Relaxed crystal structures

Ru3Pt3Ga (P4/nmm), relaxed in r2SCAN:
{"group": "P4/nmm", "origin": 2, "cell": {"a": 2.743, "c": 26.777}, "sites": [["Ru", "2c", 0.25, 0.25, 0.0318], ["Ru", "2c", 0.25, 0.25, 0.1799], ["Ru", "2c", 0.25, 0.25, 0.4687], ["Pt", "2c", 0.25, 0.25, 0.6088], ["Pt", "2c", 0.25, 0.25, 0.7446], ["Pt", "2c", 0.25, 0.25, 0.8927], ["Ga", "2c", 0.25, 0.25, 0.3234]]}

Ru3Pt3Ga (P3m1), relaxed in r2SCAN:
{"group": "P3m1", "cell": {"a": 5.462, "c": 15.549}, "sites": [["Ga", "1a", 0, 0, 0], ["Pt", "3d", 0.4994, 0.5006, -0.0033], ["Ga", "1b", "1/3", "2/3", 0.1501], ["Pt", "3d", 0.8335, 0.1665, 0.1452], ["Ga", "1c", "2/3", "1/3", 0.2905], ["Pt", "3d", 0.1663, 0.8337, 0.294], ["Ga", "1a", 0, 0, 0.4395], ["Pt", "3d", 0.4998, 0.5002, 0.4422], ["Ru", "1b", "1/3", "2/3", 0.5868], ["Ru", "3d", 0.8331, 0.1669, 0.5866], ["Ru", "1a", 0, 0, 0.7197], ["Ru", "3d", 0.4975, 0.5025, 0.7195], ["Ru", "1b", "1/3", "2/3", 0.8534], ["Ru", "3d", 0.8328, 0.1672, 0.8518]]}

Ru3Pt3Ga (R-3m), relaxed in r2SCAN:
{"group": "R-3m", "cell": {"a": 5.464, "c": 93.036}, "sites": [["Ga", "6c", 0, 0, 0.6788], ["Pt", "18h", 0.5, 0.5, 0.6789], ["Ga", "6c", 0, 0, 0.0368], ["Pt", "18h", 0.5004, 0.4996, 0.0367], ["Ga", "6c", 0, 0, 0.3941], ["Pt", "18h", 0.5002, 0.4998, 0.3948], ["Ga", "6c", 0, 0, 0.7521], ["Pt", "18h", 0.4999, 0.5001, 0.7529], ["Ru", "6c", 0, 0, 0.1103], ["Ru", "18h", 0.5011, 0.4989, 0.1102], ["Ru", "6c", 0, 0, 0.7991], ["Ru", "18h", 0.4994, 0.5006, 0.7991], ["Ru", "6c", 0, 0, 0.1551], ["Ru", "18h", 0.5005, 0.4995, 0.1551]]}

Ru3Pt3Ga (P-1), relaxed in r2SCAN:
{"group": "P-1", "cell": {"a": 5.466, "b": 5.456, "c": 31.233, "alpha": 89.87, "beta": 85.22, "gamma": 119.92}, "sites": [["Ga", "2i", 0.6385, 0.3104, 0.0367], ["Ga", "2i", 0.9152, 0.9675, 0.111], ["Ga", "2i", 0.1943, 0.5842, 0.1848], ["Ga", "2i", 0.4857, 0.2412, 0.2576], ["Pt", "2i", 0.1633, 0.2891, 0.0425], ["Pt", "2i", 0.1139, 0.7652, 0.0311], ["Pt", "2i", 0.6385, 0.8194, 0.0367], ["Pt", "2i", 0.3918, 0.9874, 0.1049], ["Pt", "2i", 0.4407, 0.5129, 0.1158], ["Pt", "2i", 0.9157, 0.4571, 0.11], ["Pt", "2i", 0.7197, 0.5701, 0.1886], ["Pt", "2i", 0.6746, 0.0494, 0.18], ["Pt", "2i", 0.197, 0.0984, 0.1838], ["Pt", "2i", 0.9788, 0.2497, 0.2573], ["Pt", "2i", 0.9982, 0.7608, 0.2607], ["Pt", "2i", 0.4896, 0.7402, 0.2588], ["Ru", "2i", 0.7746, 0.8911, 0.3315], ["Ru", "2i", 0.2813, 0.8922, 0.3314], ["Ru", "2i", 0.7745, 0.3885, 0.331], ["Ru", "2i", 0.2699, 0.3862, 0.3308], ["Ru", "2i", 0.3995, 0.2018, 0.3973], ["Ru", "2i", 0.8971, 0.1991, 0.3976], ["Ru", "2i", 0.4013, 0.7005, 0.3975], ["Ru", "2i", 0.8999, 0.7025, 0.3975], ["Ru", "2i", 0.6886, 0.845, 0.4654], ["Ru", "2i", 0.1893, 0.8457, 0.4653], ["Ru", "2i", 0.6871, 0.3445, 0.4654], ["Ru", "2i", 0.1881, 0.3436, 0.4655]]}

Ru3Pt3Ga (P4mm), relaxed in r2SCAN:
{"group": "P4mm", "cell": {"a": 3.848, "c": 27.169}, "sites": [["Ga", "1a", 0, 0, 0], ["Pt", "1b", 0.5, 0.5, -0.0013], ["Pt", "2c", 0.5, 0, 0.0721], ["Ga", "1a", 0, 0, 0.1462], ["Pt", "1b", 0.5, 0.5, 0.1454], ["Pt", "2c", 0.5, 0, 0.2188], ["Ga", "1a", 0, 0, 0.2912], ["Pt", "1b", 0.5, 0.5, 0.292], ["Pt", "2c", 0.5, 0, 0.3649], ["Ga", "1a", 0, 0, 0.4367], ["Pt", "1b", 0.5, 0.5, 0.4386], ["Pt", "2c", 0.5, 0, 0.5127], ["Ru", "1a", 0, 0, 0.5855], ["Ru", "1b", 0.5, 0.5, 0.5852], ["Ru", "2c", 0.5, 0, 0.6499], ["Ru", "1a", 0, 0, 0.7238], ["Ru", "1b", 0.5, 0.5, 0.723], ["Ru", "2c", 0.5, 0, 0.7875], ["Ru", "1a", 0, 0, 0.8627], ["Ru", "1b", 0.5, 0.5, 0.8609], ["Ru", "2c", 0.5, 0, 0.925]]}

Ru3Pt3Ga (P63/m), relaxed in r2SCAN:
{"group": "P6_3/m", "cell": {"a": 7.242, "c": 4.436}, "sites": [["Ga", "2c", "1/3", "2/3", 0.25], ["Ru", "6h", 0.0441, 0.2258, 0.25], ["Pt", "6h", 0.6238, 0.0852, 0.25]]}

Ru3Pt3Ga (P1), relaxed in r2SCAN:
{"group": "P1", "cell": {"a": 4.684, "b": 4.701, "c": 48.023, "alpha": 89.95, "beta": 89.19, "gamma": 119.83}, "sites": [["Ga", "1a", 0.35, 0, 0.0491], ["Ga", "1a", 0.4996, 0.36, 0.103], ["Ga", "1a", 0.7493, 0.2696, 0.153], ["Ga", "1a", 0.9147, 0.6291, 0.208], ["Ga", "1a", 0.2133, -0.0532, 0.2976], ["Ga", "1a", 0.7453, 0.0307, 0.3495], ["Ga", "1a", 0.5423, 0.1466, 0.4086], ["Ga", "1a", 1.0564, 0.2166, 0.4592], ["Ga", "1a", 1.1163, 0.7273, 0.5105], ["Pt", "1a", 0.0193, 0.0013, 0.0036], ["Pt", "1a", 0.3566, 0.67, 0.0042], ["Pt", "1a", 0.6898, 0.3399, 0.0036], ["Pt", "1a", 0.6757, 0.6538, 0.0586], ["Pt", "1a", 0.0105, 0.3149, 0.0521], ["Pt", "1a", 0.8469, 0.0619, 0.1088], ["Pt", "1a", 0.1851, 0.736, 0.0966], ["Pt", "1a", 0.0633, -0.1092, 0.1604], ["Pt", "1a", 0.4023, 0.5644, 0.1475], ["Pt", "1a", 0.5862, -0.0224, 0.1974], ["Pt", "1a", 0.2522, 0.3146, 0.2046], ["Pt", "1a", 0.8938, -0.046, 0.2519], ["Pt", "1a", 0.2369, 0.6258, 0.253], ["Pt", "1a", 0.5634, 0.2887, 0.2527], ["Pt", "1a", 0.5389, 0.5948, 0.31], ["Pt", "1a", 0.8786, 0.2657, 0.3], ["Pt", "1a", 1.0907, 0.6847, 0.3454], ["Pt", "1a", 0.4203, 0.3291, 0.3639], ["Pt", "1a", 0.8825, -0.132, 0.3943], ["Pt", "1a", 0.2105, 0.5122, 0.4131], ["Pt", "1a", 0.398, -0.1056, 0.4627], ["Pt", "1a", 0.7456, 0.5757, 0.4463], ["Pt", "1a", 0.7997, 0.0673, 0.5087], ["Pt", "1a", 0.4702, 0.407, 0.4999], ["Pt", "1a", 1.1134, 0.0555, 0.5563], ["Pt", "1a", 0.4425, 0.7192, 0.5561], ["Pt", "1a", 0.7778, 0.389, 0.5566], ["Ru", "1a", 0.4372, 0.047, 0.6039], ["Ru", "1a", 0.7687, 0.7157, 0.6039], ["Ru", "1a", 1.1031, 0.3833, 0.6039], ["Ru", "1a", 1.0946, 0.0442, 0.6468], ["Ru", "1a", 0.427, 0.7106, 0.6469], ["Ru", "1a", 0.7608, 0.3777, 0.6468], ["Ru", "1a", 0.4192, 0.0393, 0.6911], ["Ru", "1a", 0.7526, 0.7062, 0.6911], ["Ru", "1a", 1.0856, 0.3723, 0.6912], ["Ru", "1a", 1.0765, 0.0343, 0.7359], ["Ru", "1a", 0.4098, 0.7011, 0.7359], ["Ru", "1a", 0.743, 0.3676, 0.7359], ["Ru", "1a", 0.4014, 0.0296, 0.78], ["Ru", "1a", 0.7348, 0.6963, 0.78], ["Ru", "1a", 1.0682, 0.3632, 0.78], ["Ru", "1a", 1.059, 0.0249, 0.824], ["Ru", "1a", 0.3923, 0.6918, 0.824], ["Ru", "1a", 0.7254, 0.3582, 0.824], ["Ru", "1a", 0.3841, 0.0204, 0.8687], ["Ru", "1a", 0.7172, 0.6871, 0.8688], ["Ru", "1a", 1.0507, 0.3537, 0.8688], ["Ru", "1a", 1.0418, 0.0151, 0.9131], ["Ru", "1a", 0.3749, 0.6828, 0.9131], ["Ru", "1a", 0.7076, 0.3486, 0.9131], ["Ru", "1a", 0.3681, 0.0107, 0.9561], ["Ru", "1a", 0.6991, 0.676, 0.956], ["Ru", "1a", 1.0334, 0.3447, 0.9559]]}

Pt3Ga (P1), no spin, relaxed in r2SCAN:
{"group": "P1", "cell": {"a": 5.473, "b": 4.233, "c": 25.659, "alpha": 88.44, "beta": 90.61, "gamma": 112.78}, "sites": [["Ga", "1a", 0.3333, 0, 0.0833], ["Ga", "1a", 0.3183, 0.4393, 0.1748], ["Ga", "1a", 0.6915, 0.4509, 0.2518], ["Ga", "1a", 0.664, 0.9082, 0.3447], ["Ga", "1a", -0.0005, -0.3471, 0.5021], ["Ga", "1a", 0.3508, -0.3563, 0.5864], ["Ga", "1a", 0.3192, 0.0766, 0.6757], ["Ga", "1a", 0.6831, 0.0771, 0.7547], ["Ga", "1a", 0.6704, 0.5174, 0.8454], ["Pt", "1a", -0.0034, -0.0557, 0.0079], ["Pt", "1a", 0.3347, 0.6143, 0.0051], ["Pt", "1a", 0.6693, 0.2823, 0.0081], ["Pt", "1a", 0.6374, 0.6428, 0.094], ["Pt", "1a", 0.0267, 0.3405, 0.0923], ["Pt", "1a", 0.6368, 0.1236, 0.169], ["Pt", "1a", 0.0366, 0.7972, 0.17], ["Pt", "1a", -0.0272, 0.0907, 0.2596], ["Pt", "1a", 0.3716, 0.7602, 0.2585], ["Pt", "1a", 0.376, 0.2579, 0.3347], ["Pt", "1a", -0.024, 0.5746, 0.3352], ["Pt", "1a", 0.3364, -0.1825, 0.4232], ["Pt", "1a", -0.3273, 0.4852, 0.426], ["Pt", "1a", 0.0132, 0.1537, 0.4141], ["Pt", "1a", 0.3117, 0.3263, 0.505], ["Pt", "1a", 0.7095, 0.0054, 0.5042], ["Pt", "1a", 0.6298, 0.2788, 0.5945], ["Pt", "1a", 0.0225, -0.0521, 0.5903], ["Pt", "1a", 0.6467, -0.2377, 0.6709], ["Pt", "1a", 0.0385, 0.4382, 0.668], ["Pt", "1a", -0.0314, -0.2817, 0.7594], ["Pt", "1a", 0.3646, 0.3964, 0.7592], ["Pt", "1a", 0.3668, -0.1253, 0.8349], ["Pt", "1a", -0.0216, 0.1781, 0.8366], ["Pt", "1a", 0.6693, -0.0983, 0.9237], ["Pt", "1a", 0.007, 0.5716, 0.921], ["Pt", "1a", 0.3342, 0.2332, 0.9208]]}

Ru3Pt3Ga (R-3m), no spin, relaxed in r2SCAN:
{"group": "R-3m", "cell": {"a": 5.434, "c": 94.188}, "sites": [["Ga", "6c", 0, 0, 0.6787], ["Pt", "18h", 0.5, 0.5, 0.6788], ["Ga", "6c", 0, 0, 0.0364], ["Pt", "18h", 0.5003, 0.4997, 0.0365], ["Ga", "6c", 0, 0, 0.3938], ["Pt", "18h", 0.5001, 0.4999, 0.3943], ["Ga", "6c", 0, 0, 0.7517], ["Pt", "18h", 0.4994, 0.5006, 0.7522], ["Ru", "6c", 0, 0, 0.1098], ["Ru", "18h", 0.4971, 0.5029, 0.1094], ["Ru", "6c", 0, 0, 0.4647], ["Ru", "18h", 0.4971, 0.5029, 0.4653], ["Ru", "6c", 0, 0, 0.822], ["Ru", "18h", 0.4994, 0.5006, 0.8219]]}

Ru3Pt3Ga (P63/m), relaxed in r2SCAN:
{"group": "P6_3/m", "cell": {"a": 5.459, "c": 31.141}, "sites": [["Ru", "2a", 0, 0, 0.25], ["Ru", "4f", "1/3", "2/3", 0.1839], ["Ru", "6h", 0.496, -0.0041, 0.25], ["Ru", "12i", 0.1639, 0.3331, 0.6835], ["Pt", "12i", 0.0005, 0.4906, 0.1115], ["Pt", "12i", 0.1432, 0.8103, 0.0372], ["Ga", "4e", 0, 0, 0.1094], ["Ga", "4f", "1/3", "2/3", 0.5354]]}
